Computed properties of Hf3TaAl2C2 (P-6m2)

Hf3TaAl2C2 was modelled from Hf3TaAl2C2 (P3m1; itself a constructed crystal) by rearranging the Hf and Ta atoms into a pattern of space group P-6m2.

We optimised the atoms and lattice with plane-wave r2SCAN in VASP, keeping the symmetry. We then ran the hybrid HSE06 (VASP) on the result. For comparison we relaxed it with PBEsol (GPAW).

Computing times, on virtual CPUs of a shared AMD EPYC server
Method | k-points | One run
r2SCAN (VASP) | 11×11×1 | not given
r2SCAN (GPAW) | 11×11×1 | 5.5 min on 8 CPUs
PBEsol (GPAW) | 11×11×1 | 1.9 min on 8 CPUs
v2-sregTM (VASP) | 11×11×1 | not given
HSE06 (VASP) | 10×10×1 | not given
One run is the wall time to compute the 16-atom cell from scratch, at fixed geometry with those k-points, plus any analysis of its bands, orbitals and charges, which differs between methods. HSE06 (VASP) takes its exact exchange from every second k-point along each axis.

The formation energy's elemental references include diamond-cubic C. HSE06 tends to make a metal's bands too wide and its moments too large, so a GGA is often nearer to measurement. The density of states is a broadened average over interpolated bands, and can be 20% or more from the value at the Fermi level itself. The k-mesh alone can make changes of about 3% in the density of states, so its trend here is hardly resolved.

data_Hf3TaAl2C2
_symmetry_space_group_name_H-M 'P-6m2'
_symmetry_Int_Tables_number 187
_cell_length_a 3.206
_cell_length_b 3.206
_cell_length_c 28.473
_cell_angle_alpha 90
_cell_angle_beta 90
_cell_angle_gamma 120
loop_
_atom_site_label
_atom_site_fract_x
_atom_site_fract_y
_atom_site_fract_z
C1 0.3333 0.6667 0.1268
C2 0.3333 0.6667 0.373
Al1 0.6667 0.3333 0.2535
Al2 0 0 0
Al3 0 0 0.5
Hf1 0.6667 0.3333 0.0829
Hf2 0.6667 0.3333 0.4184
Hf3 0 0 0.1717
Ta1 0 0 0.331

Property | Method and value
Formation energy (eV/atom) | r2SCAN gives −0.769, PBEsol gives −0.692
Volume per atom (Å³) | r2SCAN gives 15.84, PBEsol gives 15.71
Density of states within 0.4 eV of E_F (states/eV per atom) | r2SCAN gives 0.29, HSE06 gives 0.24, PBEsol gives 0.32

It has no band gap in r2SCAN, and the states at the Fermi level are mainly Hf d and Ta d. It has none in HSE06 either.

At 0 K, the machine-learned potential PET-OMAD-S finds no imaginary vibration in a supercell of 64 atoms.